Relaxed structures from a DFT study of these cases:
- interstitial Cl in LaSi2 (I41/amd)
- off-center Cl on La's site in LaSi2 (I41/amd)
- off-center Cl on Si's site in LaSi2 (I41/amd)

They can include metastable forms and reference structures, such as a clean host or a free molecule. Learned potentials proposed many of the starting structures, and made any amorphous part.

A periodic cell (ClLa72Si144), relaxed in r2SCAN:
217
Lattice="13.1152 -13.1152 0 -13.1152 -13.1152 0 0 -13.1152 -13.7244" pbc="T T T"
La -10.916 -28.416 -13.715
La -6.544 -28.416 -13.718
La -2.179 -28.416 -13.72
La 2.179 -28.416 -13.72
La 6.544 -28.416 -13.718
La 10.916 -28.416 -13.715
Si 0 -34.989 -12.574
Si -8.737 -21.866 -12.565
Si -4.378 -21.852 -12.565
Si 4.378 -21.852 -12.565
Si 8.737 -21.866 -12.565
Si 0 -21.843 -12.574
Si -4.367 -30.613 -12.55
Si 0 -30.607 -12.55
Si 4.367 -30.613 -12.55
Si -8.738 -26.228 -12.548
Si -4.367 -26.219 -12.55
Si 0 -26.225 -12.55
Si 4.367 -26.219 -12.55
Si 8.738 -26.228 -12.548
Si -4.377 -17.49 -12.548
Si 0 -17.491 -12.543
Si 4.377 -17.49 -12.548
Si 0 -13.111 -12.543
Si 0 -37.166 -11.46
Si -4.369 -32.802 -11.471
Si 0 -32.809 -11.492
Si 4.369 -32.802 -11.471
Si -8.733 -28.416 -11.457
Si -4.355 -28.416 -11.473
Si 0 -28.416 -11.457
Si 4.355 -28.416 -11.473
Si 8.733 -28.416 -11.457
Si -8.736 -24.045 -11.461
Si -4.369 -24.031 -11.471
Si 0 -24.023 -11.492
Si 4.369 -24.031 -11.471
Si 8.736 -24.045 -11.461
Si -4.379 -19.672 -11.461
Si 0 -19.667 -11.46
Si 4.379 -19.672 -11.461
Si 0 -15.301 -11.456
La -2.186 -30.621 -10.285
La 2.186 -30.621 -10.285
La -6.56 -26.225 -10.292
La -2.186 -26.211 -10.285
La 2.186 -26.211 -10.285
La 6.56 -26.225 -10.292
La -10.921 -21.891 -10.313
La -6.558 -21.859 -10.299
La 6.558 -21.859 -10.299
La 10.921 -21.891 -10.313
La -2.194 -21.826 -10.313
La 2.194 -21.826 -10.313
La -6.556 -17.492 -10.292
La -2.19 -17.482 -10.289
La 2.19 -17.482 -10.289
La 6.556 -17.492 -10.292
La -2.19 -13.12 -10.289
La 2.19 -13.12 -10.289
Si 0 -32.895 -9.174
Si 0 -23.937 -9.174
Si -4.404 -28.416 -9.146
Si 0 -28.416 -9.137
Si 4.404 -28.416 -9.146
Si -8.742 -24.052 -9.126
Si 8.742 -24.052 -9.126
Si -4.383 -24.027 -9.137
Si 4.383 -24.027 -9.137
Si -8.732 -19.69 -9.137
Si -4.373 -19.665 -9.126
Si 4.373 -19.665 -9.126
Si 8.732 -19.69 -9.137
Si 0 -19.647 -9.127
Si -4.378 -15.301 -9.122
Si 0 -15.301 -9.123
Si 4.378 -15.301 -9.122
Si 0 -10.955 -9.127
Si -2.29 -28.416 -8.058
Si 2.29 -28.416 -8.058
Si -6.565 -24.038 -8.029
Si -2.212 -23.979 -8.049
Si 2.212 -23.979 -8.049
Si 6.565 -24.038 -8.029
Si -10.903 -19.738 -8.049
Si -6.55 -19.679 -8.029
Si -2.188 -19.661 -8.033
Si 2.188 -19.661 -8.033
Si 6.55 -19.679 -8.029
Si 10.903 -19.738 -8.049
Si -6.555 -15.301 -8.017
Si -2.188 -15.301 -8.029
Si 2.188 -15.301 -8.029
Si 6.555 -15.301 -8.017
Si -2.188 -10.941 -8.033
Si 2.188 -10.941 -8.033
La 0 -30.939 -6.914
La -4.423 -26.192 -6.869
La 4.423 -26.192 -6.869
La 0 -25.894 -6.914
La -8.737 -21.872 -6.864
La 8.737 -21.872 -6.864
La -4.379 -21.846 -6.864
La 0 -21.807 -6.868
La 4.379 -21.846 -6.864
La -8.692 -17.525 -6.869
La -4.36 -17.486 -6.858
La 0 -17.481 -6.861
La 4.36 -17.486 -6.858
La 8.692 -17.525 -6.869
La -4.36 -13.116 -6.858
La 0 -13.122 -6.861
La 4.36 -13.116 -6.858
La 0 -8.795 -6.868
Cl 0 -28.416 -5.99
Si -2.61 -28.416 -5.689
Si 2.61 -28.416 -5.689
Si -6.571 -24.039 -5.691
Si -2.22 -24.01 -5.703
Si 2.22 -24.01 -5.703
Si 6.571 -24.039 -5.691
Si -10.896 -19.707 -5.703
Si -6.544 -19.678 -5.691
Si -2.187 -19.659 -5.696
Si 2.187 -19.659 -5.696
Si 6.544 -19.678 -5.691
Si 10.896 -19.707 -5.703
Si -6.512 -15.301 -5.681
Si -2.179 -15.301 -5.691
Si 2.179 -15.301 -5.691
Si 6.512 -15.301 -5.681
Si -2.187 -10.943 -5.696
Si 2.187 -10.943 -5.696
Si -2.216 -26.238 -4.595
Si 2.216 -26.238 -4.595
Si -6.558 -21.859 -4.597
Si 6.558 -21.859 -4.597
Si -2.188 -21.843 -4.597
Si 2.188 -21.843 -4.597
Si -10.899 -17.479 -4.595
Si -6.541 -17.489 -4.595
Si -2.182 -17.483 -4.592
Si 2.182 -17.483 -4.592
Si 6.541 -17.489 -4.595
Si 10.899 -17.479 -4.595
Si -6.541 -13.113 -4.595
Si -2.182 -13.119 -4.592
Si 2.182 -13.119 -4.592
Si 6.541 -13.113 -4.595
Si -2.188 -8.759 -4.597
Si 2.188 -8.759 -4.597
La -4.382 -24.044 -3.43
La 0 -24.045 -3.435
La 4.382 -24.044 -3.43
La -8.733 -19.673 -3.43
La -4.365 -19.674 -3.429
La 0 -19.664 -3.427
La 4.365 -19.674 -3.429
La 8.733 -19.673 -3.43
La -8.67 -15.301 -3.382
La -4.353 -15.301 -3.422
La 0 -15.301 -3.425
La 4.353 -15.301 -3.422
La 8.67 -15.301 -3.382
La -4.365 -10.928 -3.429
La 0 -10.938 -3.427
La 4.365 -10.928 -3.429
La 0 -6.558 -3.435
La 0 -28.416 -3.28
Si -2.187 -21.864 -2.265
Si 2.187 -21.864 -2.265
Si -6.54 -17.494 -2.257
Si -2.182 -17.487 -2.258
Si 2.182 -17.487 -2.258
Si 6.54 -17.494 -2.257
Si -6.54 -13.109 -2.257
Si -2.182 -13.115 -2.258
Si 2.182 -13.115 -2.258
Si 6.54 -13.109 -2.257
Si -6.558 -8.743 -2.263
Si -2.187 -8.738 -2.265
Si 2.187 -8.738 -2.265
Si 6.558 -8.743 -2.263
Si -10.907 -13.114 -2.248
Si 10.907 -13.114 -2.248
Si -2.208 -4.373 -2.248
Si 2.208 -4.373 -2.248
Si -4.372 -21.859 -1.173
Si 0 -21.865 -1.183
Si 4.372 -21.859 -1.173
Si -8.725 -17.499 -1.152
Si -4.362 -17.49 -1.159
Si 0 -17.488 -1.16
Si 4.362 -17.49 -1.159
Si 8.725 -17.499 -1.152
Si -8.725 -13.103 -1.152
Si -4.362 -13.112 -1.159
Si 0 -13.115 -1.16
Si 4.362 -13.112 -1.159
Si 8.725 -13.103 -1.152
Si -4.372 -8.743 -1.173
Si 0 -8.737 -1.183
Si 4.372 -8.743 -1.173
Si 0 -26.208 -1.149
Si 0 -4.394 -1.149
La -2.188 -19.681 -0.008
La 2.188 -19.681 -0.008
La -10.921 -10.931 -0.001
La -6.553 -10.924 -0.001
La -2.188 -10.921 -0.008
La 2.188 -10.921 -0.008
La 6.553 -10.924 -0.001
La 10.921 -10.931 -0.001
La -6.562 -6.563 -0.001
La -2.194 -6.556 -0.001
La 2.194 -6.556 -0.001
La 6.562 -6.563 -0.001

A periodic cell (ClLa72Si144), relaxed in r2SCAN:
217
Lattice="13.1152 -13.1152 0 -13.1152 -13.1152 0 0 -13.1152 -13.7244" pbc="T T T"
La -2.186 -37.086 -13.676
La -6.559 -32.782 -13.722
La -2.186 -32.769 -13.716
La 2.187 -32.782 -13.722
La -6.549 -28.416 -13.72
La -2.186 -28.416 -13.718
La 2.178 -28.416 -13.72
La -6.559 -24.051 -13.722
La -2.186 -24.063 -13.716
La 2.187 -24.051 -13.722
La -2.186 -19.747 -13.676
La -2.186 -15.301 -13.573
Si -4.372 -30.598 -12.551
Si 0.001 -30.598 -12.551
Si 4.378 -30.603 -12.558
Si -8.749 -26.229 -12.558
Si -4.372 -26.234 -12.551
Si 0.001 -26.234 -12.551
Si 4.378 -26.229 -12.558
Si -8.743 -21.859 -12.556
Si 4.372 -21.859 -12.556
Si 4.366 -17.488 -12.558
Si 0.007 -34.956 -12.55
Si 8.743 -26.208 -12.541
Si -4.378 -21.877 -12.55
Si 0.007 -21.877 -12.55
Si 8.737 -21.841 -12.55
Si -4.373 -17.51 -12.541
Si 0.001 -17.51 -12.541
Si 0.001 -13.093 -12.541
Si -4.374 -32.778 -11.452
Si 0.003 -32.778 -11.452
Si 4.372 -32.788 -11.467
Si -8.75 -28.416 -11.476
Si -4.372 -28.416 -11.453
Si 0.001 -28.416 -11.453
Si 4.378 -28.416 -11.476
Si -4.374 -24.054 -11.452
Si 0.003 -24.054 -11.452
Si -8.743 -24.044 -11.467
Si 4.372 -24.044 -11.467
Si 4.372 -19.673 -11.467
Si 0.012 -37.141 -11.445
Si 8.722 -28.416 -11.442
Si 8.731 -24.026 -11.445
Si -4.384 -19.691 -11.445
Si 0.012 -19.691 -11.445
Si 0.022 -15.301 -11.442
La -2.186 -30.595 -10.289
La 2.194 -30.604 -10.301
La -6.566 -26.228 -10.301
La -2.186 -26.238 -10.289
La 2.194 -26.228 -10.301
La 6.559 -26.222 -10.294
La -10.924 -21.854 -10.294
La -6.563 -21.863 -10.294
La -2.186 -21.872 -10.287
La 2.191 -21.863 -10.294
La 6.552 -21.854 -10.294
La 10.929 -21.845 -10.287
La -6.556 -17.495 -10.294
La -2.186 -17.5 -10.284
La 2.184 -17.495 -10.294
La 6.549 -17.489 -10.301
La -2.186 -13.102 -10.284
La 2.184 -13.107 -10.294
Si 0.011 -32.784 -9.119
Si -4.377 -28.416 -9.119
Si 0.005 -28.416 -9.119
Si 4.387 -28.416 -9.143
Si -8.751 -24.038 -9.134
Si -4.383 -24.049 -9.119
Si 0.011 -24.049 -9.119
Si 4.379 -24.038 -9.134
Si 8.741 -24.039 -9.116
Si -8.736 -19.679 -9.134
Si -4.374 -19.678 -9.117
Si 0.003 -19.678 -9.117
Si 4.365 -19.679 -9.134
Si 8.732 -19.668 -9.119
Si -4.376 -15.301 -9.112
Si 0.004 -15.301 -9.112
Si 4.356 -15.301 -9.143
Si 0.003 -10.924 -9.117
Si 2.207 -28.416 -8.061
Si 6.537 -15.301 -8.061
Si -2.186 -28.416 -8.026
Si -2.186 -24.061 -8.042
Si -6.571 -24.047 -8.04
Si 2.2 -24.047 -8.04
Si 6.558 -24.037 -8.03
Si -10.915 -19.67 -8.04
Si -6.557 -19.68 -8.03
Si -2.186 -19.683 -8.026
Si 2.185 -19.68 -8.03
Si 6.544 -19.67 -8.04
Si 10.929 -19.656 -8.042
Si -6.551 -15.301 -8.029
Si -2.186 -15.301 -8.025
Si 2.18 -15.301 -8.029
Si -2.186 -10.919 -8.026
Si 2.185 -10.922 -8.03
La 0.019 -30.602 -6.854
La -4.391 -26.23 -6.854
La 0.019 -26.23 -6.854
La 4.405 -26.222 -6.882
La -8.743 -21.859 -6.868
La -4.377 -21.857 -6.861
La 0.005 -21.857 -6.861
La 4.372 -21.859 -6.868
La 8.739 -21.861 -6.861
La -8.711 -17.495 -6.882
La -4.366 -17.491 -6.858
La -0.005 -17.491 -6.858
La 4.339 -17.495 -6.882
La 8.724 -17.487 -6.854
La -4.366 -13.111 -6.858
La -0.005 -13.111 -6.858
La 4.339 -13.107 -6.882
La 0.005 -8.745 -6.861
Si -2.186 -28.416 -5.706
Si 2.293 -28.416 -5.743
Si -6.575 -24.033 -5.706
Si -2.186 -24.012 -5.715
Si 2.203 -24.033 -5.706
Si 6.565 -24.043 -5.695
Si -10.912 -19.684 -5.706
Si -6.55 -19.674 -5.695
Si -2.186 -19.679 -5.691
Si 2.179 -19.674 -5.695
Si 6.541 -19.684 -5.706
Si 10.929 -19.705 -5.715
Si -6.531 -15.301 -5.696
Si -2.186 -15.301 -5.692
Si 2.16 -15.301 -5.696
Si 6.45 -15.301 -5.743
Si -2.186 -10.923 -5.691
Si 2.179 -10.928 -5.695
Si 2.251 -26.204 -4.618
Si -2.186 -26.126 -4.627
Si -6.564 -21.851 -4.598
Si -2.186 -21.856 -4.585
Si 2.192 -21.851 -4.598
Si 6.551 -21.866 -4.598
Si 10.929 -17.591 -4.627
Si -10.864 -17.513 -4.618
Si -6.546 -17.489 -4.602
Si -2.186 -17.489 -4.598
Si 2.174 -17.489 -4.602
Si 6.492 -17.513 -4.618
Si -6.546 -13.113 -4.602
Si -2.186 -13.113 -4.598
Si 2.174 -13.113 -4.602
Si 6.492 -13.089 -4.618
Si 2.192 -8.751 -4.598
Si -2.186 -8.746 -4.585
La 0.336 -28.416 -3.483
La 8.407 -15.301 -3.483
La -4.41 -23.993 -3.438
La 0.039 -23.993 -3.438
La 4.385 -24.038 -3.432
La -8.731 -19.68 -3.432
La -4.371 -19.661 -3.427
La -0.001 -19.661 -3.427
La 4.359 -19.68 -3.432
La 8.705 -19.724 -3.438
La -8.692 -15.301 -3.437
La -4.365 -15.301 -3.43
La -0.006 -15.301 -3.43
La 4.32 -15.301 -3.437
La -4.371 -10.941 -3.427
La -0.001 -10.941 -3.427
La 4.359 -10.922 -3.432
La 0.039 -6.609 -3.438
Cl 10.929 -15.301 -2.559
Si -2.186 -25.806 -2.258
Si -2.186 -21.813 -2.25
Si 2.191 -21.845 -2.26
Si -6.544 -17.488 -2.265
Si -2.186 -17.48 -2.26
Si 2.172 -17.488 -2.265
Si 6.524 -17.521 -2.272
Si -10.895 -13.081 -2.272
Si -6.544 -13.114 -2.265
Si -2.186 -13.122 -2.26
Si 2.172 -13.114 -2.265
Si 6.524 -13.081 -2.272
Si -6.563 -8.757 -2.26
Si -2.186 -8.789 -2.25
Si 2.191 -8.757 -2.26
Si 6.553 -8.73 -2.26
Si -2.186 -4.796 -2.258
Si 2.22 -4.405 -2.272
Si -0.008 -26.2 -1.164
Si 4.372 -21.859 -1.166
Si -4.374 -21.842 -1.164
Si 0.002 -21.842 -1.164
Si -8.728 -17.489 -1.166
Si -4.367 -17.483 -1.161
Si -0.004 -17.483 -1.161
Si 4.356 -17.489 -1.166
Si 8.751 -17.517 -1.164
Si -8.728 -13.113 -1.166
Si -4.367 -13.119 -1.161
Si -0.004 -13.119 -1.161
Si 4.356 -13.113 -1.166
Si 8.751 -13.085 -1.164
Si -4.374 -8.76 -1.164
Si 0.002 -8.76 -1.164
Si 4.372 -8.743 -1.166
Si -0.008 -4.402 -1.164
La 2.186 -24.034 0.001
La -10.929 -15.301 -0.004
La 6.558 -15.301 -0.004
La 6.557 -10.919 0.001
La -6.558 -6.568 0.001
La 2.186 -6.568 0.001

A periodic cell (ClLa71Si144), relaxed in r2SCAN:
216
Lattice="13.1152 -13.1152 0 -13.1152 -13.1152 0 0 -13.1152 -13.7244" pbc="T T T"
La 6.519 -32.809 -13.722
La -10.891 -24.024 -13.722
La 6.519 -24.024 -13.722
La 2.224 -19.694 -13.722
Cl -2.186 -15.301 -12.796
Si 0.006 -34.984 -12.556
Si -4.36 -30.6 -12.554
Si -0.012 -30.6 -12.554
Si 4.323 -30.607 -12.554
Si -8.695 -26.226 -12.554
Si -4.36 -26.232 -12.554
Si -0.012 -26.232 -12.554
Si 4.323 -26.226 -12.554
Si 8.602 -26.213 -12.561
Si -8.743 -21.859 -12.558
Si 4.372 -21.859 -12.558
Si 8.737 -21.869 -12.556
Si -4.378 -21.848 -12.556
Si 0.006 -21.848 -12.556
Si -4.513 -17.504 -12.561
Si 0.142 -17.504 -12.561
Si 4.42 -17.492 -12.554
Si 0.142 -13.098 -12.561
Si -4.362 -32.792 -11.462
Si -0.009 -32.792 -11.462
Si 4.347 -32.794 -11.455
Si -8.688 -28.416 -11.458
Si 4.317 -28.416 -11.458
Si -13.093 -24.061 -11.477
Si 8.721 -24.061 -11.477
Si -8.718 -24.039 -11.455
Si -4.362 -24.04 -11.462
Si -0.009 -24.04 -11.462
Si 4.347 -24.039 -11.455
Si -4.394 -19.656 -11.477
Si 0.022 -19.656 -11.477
Si 4.397 -19.679 -11.455
Si -4.356 -28.416 -11.45
Si -0.015 -28.416 -11.45
Si 8.48 -28.416 -11.438
Si 0.263 -15.301 -11.438
La -2.186 -17.368 -10.471
La -2.186 -13.234 -10.471
La -2.186 -30.602 -10.28
La 2.157 -30.604 -10.28
La -6.528 -26.229 -10.28
La -2.186 -26.231 -10.28
La 2.157 -26.229 -10.28
La 6.475 -26.223 -10.276
La -10.927 -21.858 -10.289
La -6.56 -21.859 -10.289
La 2.188 -21.859 -10.289
La 6.555 -21.858 -10.289
La 10.929 -21.878 -10.302
La -2.186 -21.839 -10.302
La -6.641 -17.495 -10.276
La 2.269 -17.495 -10.276
La 6.587 -17.488 -10.28
La 2.269 -13.108 -10.276
Si -4.419 -15.301 -9.16
Si 0.048 -15.301 -9.16
Si -0.008 -32.799 -9.125
Si -4.356 -28.416 -9.11
Si -0.016 -28.416 -9.11
Si 4.338 -28.416 -9.114
Si 8.734 -24.08 -9.148
Si -8.726 -24.041 -9.115
Si -4.364 -24.033 -9.125
Si -0.008 -24.033 -9.125
Si 4.354 -24.041 -9.115
Si -8.761 -19.676 -9.115
Si 4.389 -19.676 -9.115
Si 8.751 -19.684 -9.125
Si -4.381 -19.637 -9.148
Si 0.009 -19.637 -9.148
Si 4.406 -15.301 -9.114
Si 0.009 -10.965 -9.148
Si -2.186 -19.62 -8.071
Si -2.186 -15.301 -8.12
Si -2.186 -10.982 -8.071
Si -2.186 -28.416 -7.983
Si 2.156 -28.416 -8.005
Si -6.544 -24.039 -8.02
Si -2.186 -24.026 -8.028
Si 2.172 -24.039 -8.02
Si 6.547 -24.043 -8.033
Si -10.943 -19.678 -8.02
Si -6.568 -19.674 -8.033
Si 2.196 -19.674 -8.033
Si 6.571 -19.678 -8.02
Si 10.929 -19.691 -8.028
Si -6.595 -15.301 -8.007
Si 2.224 -15.301 -8.007
Si 6.587 -15.301 -8.005
Si 2.196 -10.928 -8.033
La -8.743 -21.859 -6.856
La 4.372 -21.859 -6.856
La 8.747 -21.883 -6.876
La -4.368 -21.835 -6.876
La -0.004 -21.835 -6.876
La -4.377 -17.467 -6.896
La 0.006 -17.467 -6.896
La -4.377 -13.135 -6.896
La 0.006 -13.135 -6.896
La -0.004 -8.767 -6.876
La -0.014 -30.611 -6.84
La -4.357 -26.222 -6.84
La -0.014 -26.222 -6.84
La 4.35 -26.226 -6.847
La -8.765 -17.491 -6.847
La 4.393 -17.491 -6.847
La 8.758 -17.496 -6.84
La 4.393 -13.111 -6.847
Si -2.186 -15.301 -5.763
Si 2.167 -28.416 -5.668
Si 6.561 -24.053 -5.7
Si -6.549 -24.036 -5.687
Si -2.186 -24.024 -5.693
Si 2.177 -24.036 -5.687
Si -10.938 -19.681 -5.687
Si -6.554 -19.664 -5.7
Si -2.186 -19.653 -5.729
Si 2.183 -19.664 -5.7
Si 6.566 -19.681 -5.687
Si 10.929 -19.693 -5.693
Si -6.572 -15.301 -5.679
Si 2.2 -15.301 -5.679
Si 6.577 -15.301 -5.668
Si -2.186 -10.949 -5.729
Si 2.183 -10.938 -5.7
Si -2.186 -28.416 -5.645
Si -2.186 -26.204 -4.552
Si 2.175 -26.221 -4.584
Si -6.552 -21.852 -4.603
Si 2.18 -21.852 -4.603
Si 6.563 -21.865 -4.603
Si -2.186 -21.84 -4.607
Si -10.94 -17.496 -4.584
Si -6.559 -17.484 -4.598
Si -2.186 -17.475 -4.628
Si 2.187 -17.484 -4.598
Si 6.568 -17.496 -4.584
Si 10.929 -17.513 -4.552
Si -6.559 -13.118 -4.598
Si -2.186 -13.127 -4.628
Si 2.187 -13.118 -4.598
Si 6.568 -13.106 -4.584
Si -2.186 -8.762 -4.607
Si 2.18 -8.75 -4.603
La -0.017 -28.416 -3.373
La -4.371 -24.029 -3.426
La -0.001 -24.029 -3.426
La 4.374 -24.04 -3.435
La -8.742 -19.677 -3.435
La -4.364 -19.666 -3.442
La -0.007 -19.666 -3.442
La 4.37 -19.677 -3.435
La 8.744 -19.688 -3.426
La -8.746 -15.301 -3.417
La -4.36 -15.301 -3.447
La -0.012 -15.301 -3.447
La 4.374 -15.301 -3.417
La 8.761 -15.301 -3.373
La -4.364 -10.936 -3.442
La -0.007 -10.936 -3.442
La 4.37 -10.925 -3.435
La -0.001 -6.573 -3.426
Si -2.186 -21.861 -2.264
Si 2.184 -21.852 -2.268
Si -6.547 -17.489 -2.264
Si -2.186 -17.486 -2.288
Si 2.176 -17.489 -2.264
Si 6.576 -17.5 -2.252
Si -10.947 -13.102 -2.252
Si -6.547 -13.113 -2.264
Si -2.186 -13.116 -2.288
Si 2.176 -13.113 -2.264
Si 6.576 -13.102 -2.252
Si -6.556 -8.751 -2.268
Si 2.184 -8.751 -2.268
Si -2.186 -8.741 -2.264
Si 6.559 -8.736 -2.268
Si 2.168 -4.385 -2.252
Si 10.929 -17.421 -2.222
Si 10.929 -13.181 -2.222
Si -0.006 -26.221 -1.151
Si -4.372 -21.851 -1.168
Si 0 -21.851 -1.168
Si 4.372 -21.859 -1.176
Si -8.737 -17.499 -1.168
Si -4.359 -17.487 -1.17
Si -0.013 -17.487 -1.17
Si 4.365 -17.499 -1.168
Si 8.75 -17.497 -1.151
Si -8.737 -13.103 -1.168
Si -4.359 -13.115 -1.17
Si -0.013 -13.115 -1.17
Si 4.365 -13.103 -1.168
Si 8.75 -13.105 -1.151
Si -4.372 -8.751 -1.168
Si 0 -8.751 -1.168
Si 4.372 -8.743 -1.176
Si -0.006 -4.382 -1.151
La -2.186 -24.025 -0.002
La -6.545 -19.674 -0.001
La -2.186 -19.676 -0.005
La 2.173 -19.674 -0.001
La -10.845 -15.301 -0.014
La -6.531 -15.301 -0.002
La -2.186 -15.301 -0.006
La 2.159 -15.301 -0.002
La 6.473 -15.301 -0.014
La -6.545 -10.928 -0.001
La -2.186 -10.926 -0.005
La 2.173 -10.928 -0.001
La -2.186 -6.577 -0.002

A periodic cell (ClLa71Si144), relaxed in r2SCAN:
216
Lattice="13.1152 -13.1152 0 -13.1152 -13.1152 0 0 -13.1152 -13.7244" pbc="T T T"
La -10.903 -28.416 -13.723
La -6.555 -28.416 -13.721
La 2.183 -28.416 -13.721
La 6.531 -28.416 -13.723
Si 0.007 -34.988 -12.555
Si -4.368 -30.597 -12.555
Si -0.004 -30.597 -12.555
Si 4.351 -30.604 -12.557
Si -8.723 -26.229 -12.557
Si -4.368 -26.236 -12.555
Si -0.004 -26.236 -12.555
Si 4.351 -26.229 -12.557
Si 8.689 -26.238 -12.561
Si -8.743 -21.859 -12.554
Si 4.372 -21.859 -12.554
Si 8.736 -21.873 -12.555
Si -4.379 -21.844 -12.555
Si 0.007 -21.844 -12.555
Si -4.426 -17.479 -12.561
Si 0.055 -17.479 -12.561
Si 4.392 -17.488 -12.557
Si 0.055 -13.123 -12.561
Si -4.368 -32.79 -11.465
Si -0.004 -32.79 -11.465
Si 4.36 -32.788 -11.458
Si -8.736 -28.416 -11.459
Si 4.365 -28.416 -11.459
Si -13.1 -24.076 -11.475
Si 8.728 -24.076 -11.475
Si -8.732 -24.044 -11.458
Si -4.368 -24.042 -11.465
Si -0.004 -24.042 -11.465
Si 4.36 -24.044 -11.458
Si 4.384 -19.673 -11.458
Si -4.387 -19.641 -11.475
Si 0.016 -19.641 -11.475
Si -4.34 -15.301 -11.464
Si -0.032 -15.301 -11.464
Si -4.367 -28.416 -11.447
Si -0.005 -28.416 -11.447
La -2.186 -17.446 -10.366
La -2.186 -13.156 -10.366
La -2.186 -30.597 -10.285
La 2.174 -30.599 -10.285
La -6.545 -26.233 -10.285
La -2.186 -26.235 -10.285
La 2.174 -26.233 -10.285
La 6.519 -26.231 -10.285
La -10.926 -21.86 -10.29
La -6.561 -21.857 -10.29
La 2.189 -21.857 -10.29
La 6.554 -21.86 -10.29
La 10.929 -21.873 -10.305
La -2.186 -21.844 -10.305
La -6.596 -17.487 -10.285
La 2.224 -17.487 -10.285
La 6.57 -17.484 -10.285
La 2.224 -13.115 -10.285
Si -0.001 -32.795 -9.13
Si -4.365 -28.416 -9.108
Si -0.007 -28.416 -9.108
Si 4.349 -28.416 -9.115
Si 8.731 -24.059 -9.142
Si -8.736 -24.045 -9.12
Si -4.37 -24.038 -9.13
Si -0.001 -24.038 -9.13
Si 4.364 -24.045 -9.12
Si -8.751 -19.672 -9.12
Si -4.384 -19.658 -9.142
Si 0.012 -19.658 -9.142
Si 4.379 -19.672 -9.12
Si 8.745 -19.68 -9.13
Si -4.424 -15.301 -9.147
Si 0.053 -15.301 -9.147
Si 4.395 -15.301 -9.115
Si 0.012 -10.944 -9.142
Si -2.186 -19.638 -8.062
Si -2.186 -15.301 -8.078
Si -2.186 -10.964 -8.062
Si -2.186 -28.416 -7.988
Si 2.169 -28.416 -8.003
Si -6.551 -24.044 -8.026
Si -2.186 -24.028 -8.045
Si 2.179 -24.044 -8.026
Si 6.549 -24.049 -8.033
Si -10.936 -19.674 -8.026
Si -6.567 -19.668 -8.033
Si 2.195 -19.668 -8.033
Si 6.564 -19.674 -8.026
Si 10.929 -19.689 -8.045
Si -6.59 -15.301 -8.009
Si 2.219 -15.301 -8.009
Si 6.575 -15.301 -8.003
Si 2.195 -10.934 -8.033
La -8.743 -21.859 -6.862
La 4.372 -21.859 -6.862
La 8.741 -21.878 -6.876
La -4.374 -21.84 -6.876
La 0.002 -21.84 -6.876
La -4.381 -17.474 -6.878
La 0.009 -17.474 -6.878
La -4.381 -13.128 -6.878
La 0.009 -13.128 -6.878
La 0.002 -8.762 -6.876
La -0.013 -30.611 -6.846
La -4.359 -26.222 -6.846
La -0.013 -26.222 -6.846
La 4.353 -26.228 -6.848
La -8.762 -17.489 -6.848
La 4.391 -17.489 -6.848
La 8.756 -17.496 -6.846
La 4.391 -13.113 -6.848
Si 2.151 -28.416 -5.662
Si 6.557 -24.051 -5.699
Si -6.553 -24.035 -5.691
Si -2.186 -24.012 -5.715
Si 2.181 -24.035 -5.691
Si -10.934 -19.682 -5.691
Si -6.558 -19.666 -5.699
Si -2.186 -19.655 -5.722
Si 2.187 -19.666 -5.699
Si 6.562 -19.682 -5.691
Si 10.929 -19.705 -5.715
Si -6.574 -15.301 -5.679
Si -2.186 -15.301 -5.736
Si 2.202 -15.301 -5.679
Si 6.593 -15.301 -5.662
Si -2.186 -10.947 -5.722
Si 2.187 -10.936 -5.699
Si -2.186 -28.416 -5.646
Si -2.186 -26.178 -4.577
Si 2.171 -26.218 -4.582
Si -6.557 -21.851 -4.604
Si 2.185 -21.851 -4.604
Si 6.558 -21.866 -4.604
Si -2.186 -21.836 -4.61
Si -10.944 -17.499 -4.582
Si -6.564 -17.485 -4.594
Si -2.186 -17.48 -4.617
Si 2.193 -17.485 -4.594
Si 6.573 -17.499 -4.582
Si 10.929 -17.54 -4.577
Si -6.564 -13.117 -4.594
Si -2.186 -13.122 -4.617
Si 2.193 -13.117 -4.594
Si 6.573 -13.103 -4.582
Si -2.186 -8.767 -4.61
Si 2.185 -8.751 -4.604
La -0.041 -28.416 -3.358
La -4.372 -24.006 -3.44
La 0 -24.006 -3.44
La 4.37 -24.041 -3.434
La -8.745 -19.676 -3.434
La -4.369 -19.661 -3.44
La -0.003 -19.661 -3.44
La 4.373 -19.676 -3.434
La 8.744 -19.711 -3.44
La -8.758 -15.301 -3.42
La -4.367 -15.301 -3.44
La -0.005 -15.301 -3.44
La 4.386 -15.301 -3.42
La 8.784 -15.301 -3.358
La -4.369 -10.941 -3.44
La -0.003 -10.941 -3.44
La 4.373 -10.926 -3.434
La 0 -6.596 -3.44
Si -2.186 -21.851 -2.265
Si 2.186 -21.847 -2.267
Si -6.56 -17.483 -2.26
Si -2.186 -17.482 -2.277
Si 2.188 -17.483 -2.26
Si 10.929 -17.455 -2.261
Si -6.56 -13.119 -2.26
Si -2.186 -13.12 -2.277
Si 2.188 -13.119 -2.26
Si 10.929 -13.147 -2.261
Si -6.558 -8.755 -2.267
Si -2.186 -8.751 -2.265
Si 2.186 -8.755 -2.267
Si 6.557 -8.732 -2.267
Si 2.154 -26.215 -2.249
Si 6.589 -17.502 -2.249
Si 6.589 -13.1 -2.249
Si 2.154 -4.387 -2.249
Si -0.008 -26.176 -1.163
Si 4.372 -21.859 -1.17
Si -4.373 -21.838 -1.167
Si 0.002 -21.838 -1.167
Si -8.758 -17.494 -1.17
Si -4.366 -17.483 -1.17
Si -0.006 -17.483 -1.17
Si 4.386 -17.494 -1.17
Si 8.751 -17.541 -1.163
Si -8.758 -13.108 -1.17
Si -4.366 -13.119 -1.17
Si -0.006 -13.119 -1.17
Si 4.386 -13.108 -1.17
Si 8.751 -13.061 -1.163
Si -4.373 -8.764 -1.167
Si 0.002 -8.764 -1.167
Si 4.372 -8.743 -1.17
Si -0.008 -4.426 -1.163
La -2.186 -24.018 -0.002
La -6.554 -19.669 0
La -2.186 -19.67 -0.003
La 2.183 -19.669 0
La -2.186 -15.301 0
La -10.902 -10.902 0
La -6.554 -10.933 0
La -2.186 -10.932 -0.003
La 2.183 -10.933 0
La 6.531 -10.902 0
La -6.585 -6.585 0
La -2.186 -6.584 -0.002
La 2.213 -6.585 0
Cl -2.186 -2.186 0
